Relaxed crystal structures

La4AsP3 (Pm-3m), relaxed in PBEsol:
{"group": "Pm-3m", "cell": {"a": 6.012}, "sites": [["As", "1a", 0, 0, 0], ["P", "3c", 0, 0.5, 0.5], ["La", "1b", 0.5, 0.5, 0.5], ["La", "3d", 0.5, 0, 0]]}

LaP (Fm-3m), relaxed in PBEsol:
{"group": "Fm-3m", "cell": {"a": 5.978}, "sites": [["La", "4a", 0, 0, 0], ["P", "4b", 0.5, 0.5, 0.5]]}
